Relaxed structures from a DFT study of atomic P adsorbed on Rh(211)

They can include metastable forms and reference structures, such as a clean host or a free molecule. Learned potentials proposed many of the starting structures, and made any amorphous part.

A slab (PRh72), relaxed in rev-vdW-DF2 with the first 36 atoms held:
73
Lattice="10.4379 0 0 -2.0876 10.227 0 0 0 22.5" pbc="T T F"
Rh 9.394 0.852 6
Rh 7.307 2.557 6
Rh 5.219 4.261 6
Rh 3.131 5.966 6
Rh 1.044 7.67 6
Rh -1.044 9.375 6
Rh 3.479 0 6.778
Rh 1.392 1.704 6.778
Rh -0.696 3.409 6.778
Rh 7.654 5.114 6.778
Rh 5.567 6.818 6.778
Rh 3.479 8.523 6.778
Rh 5.915 0.852 7.556
Rh 3.827 2.557 7.556
Rh 1.74 4.261 7.556
Rh -0.348 5.966 7.556
Rh 8.002 7.67 7.556
Rh 5.915 9.375 7.556
Rh 0 0 8.334
Rh 8.35 1.704 8.334
Rh 6.263 3.409 8.334
Rh 4.175 5.114 8.334
Rh 2.088 6.818 8.334
Rh 0 8.523 8.334
Rh 2.436 0.852 9.112
Rh 0.348 2.557 9.112
Rh 8.698 4.261 9.112
Rh 6.611 5.966 9.112
Rh 4.523 7.67 9.112
Rh 2.436 9.375 9.112
Rh 6.959 0 9.89
Rh 4.871 1.704 9.89
Rh 2.783 3.409 9.89
Rh 0.696 5.114 9.89
Rh -1.392 6.818 9.89
Rh 6.959 8.523 9.89
Rh 3.13 5.942 10.63
Rh 1.033 7.657 10.64
Rh -1.066 9.368 10.629
Rh 9.378 0.841 10.654
Rh 7.294 2.542 10.655
Rh 5.211 4.243 10.654
Rh 1.373 1.683 11.395
Rh 9.721 3.385 11.404
Rh 7.636 5.088 11.404
Rh 5.55 6.795 11.395
Rh 3.454 8.498 11.41
Rh 1.372 10.198 11.41
Rh 5.9 0.834 12.189
Rh 3.829 2.555 12.18
Rh 1.736 4.265 12.184
Rh -0.355 5.957 12.173
Rh 8.006 7.668 12.184
Rh 5.913 9.376 12.18
Rh 10.433 0.005 13.028
Rh 8.347 1.705 13.045
Rh 6.264 3.406 13.045
Rh 4.181 5.11 13.028
Rh 2.133 6.806 13.016
Rh -0.021 8.565 13.016
Rh 2.423 0.88 13.704
Rh 0.334 2.539 13.694
Rh 8.698 4.261 13.711
Rh 6.596 5.949 13.694
Rh 4.553 7.664 13.704
Rh 2.411 9.345 13.808
Rh 4.832 1.669 14.42
Rh 2.746 3.375 14.419
Rh 6.933 8.479 14.419
Rh 4.844 10.182 14.42
Rh 0.698 5.099 14.46
Rh 9.031 6.817 14.46
P 0.869 7.457 14.841

A slab (PRh72), relaxed in rev-vdW-DF2 with the first 36 atoms held:
73
Lattice="10.4379 0 0 -2.0876 10.227 0 0 0 22.5" pbc="T T F"
Rh 9.394 0.852 6
Rh 7.307 2.557 6
Rh 5.219 4.261 6
Rh 3.131 5.966 6
Rh 1.044 7.67 6
Rh -1.044 9.375 6
Rh 3.479 0 6.778
Rh 1.392 1.704 6.778
Rh -0.696 3.409 6.778
Rh 7.654 5.114 6.778
Rh 5.567 6.818 6.778
Rh 3.479 8.523 6.778
Rh 5.915 0.852 7.556
Rh 3.827 2.557 7.556
Rh 1.74 4.261 7.556
Rh -0.348 5.966 7.556
Rh 8.002 7.67 7.556
Rh 5.915 9.375 7.556
Rh 0 0 8.334
Rh 8.35 1.704 8.334
Rh 6.263 3.409 8.334
Rh 4.175 5.114 8.334
Rh 2.088 6.818 8.334
Rh 0 8.523 8.334
Rh 2.436 0.852 9.112
Rh 0.348 2.557 9.112
Rh 8.698 4.261 9.112
Rh 6.611 5.966 9.112
Rh 4.523 7.67 9.112
Rh 2.436 9.375 9.112
Rh 6.959 0 9.89
Rh 4.871 1.704 9.89
Rh 2.783 3.409 9.89
Rh 0.696 5.114 9.89
Rh -1.392 6.818 9.89
Rh 6.959 8.523 9.89
Rh 9.382 0.847 10.652
Rh 7.293 2.546 10.652
Rh 5.213 4.257 10.65
Rh 3.128 5.959 10.65
Rh 1.035 7.655 10.652
Rh -1.046 9.361 10.652
Rh 1.38 1.69 11.395
Rh 9.726 3.376 11.408
Rh 7.638 5.088 11.4
Rh 5.547 6.794 11.395
Rh 3.458 8.501 11.4
Rh 1.363 10.205 11.408
Rh 5.907 0.85 12.174
Rh 3.817 2.559 12.18
Rh 1.744 4.252 12.18
Rh -0.349 5.958 12.174
Rh 7.996 7.664 12.181
Rh 5.911 9.367 12.181
Rh 8.317 1.716 13.027
Rh 6.255 3.413 13.039
Rh 4.173 5.111 13.043
Rh 2.093 6.811 13.04
Rh 0.018 8.492 13.026
Rh 8.319 10.189 13.003
Rh 8.684 4.258 13.704
Rh 6.599 5.963 13.7
Rh 4.522 7.658 13.7
Rh 2.436 9.36 13.704
Rh 2.471 0.827 13.796
Rh 0.316 2.586 13.797
Rh 4.861 1.666 14.418
Rh 2.785 3.411 14.43
Rh 0.66 5.096 14.418
Rh 9.014 6.78 14.415
Rh 6.926 8.483 14.446
Rh 4.841 10.188 14.415
P 0.572 0.7 15.044
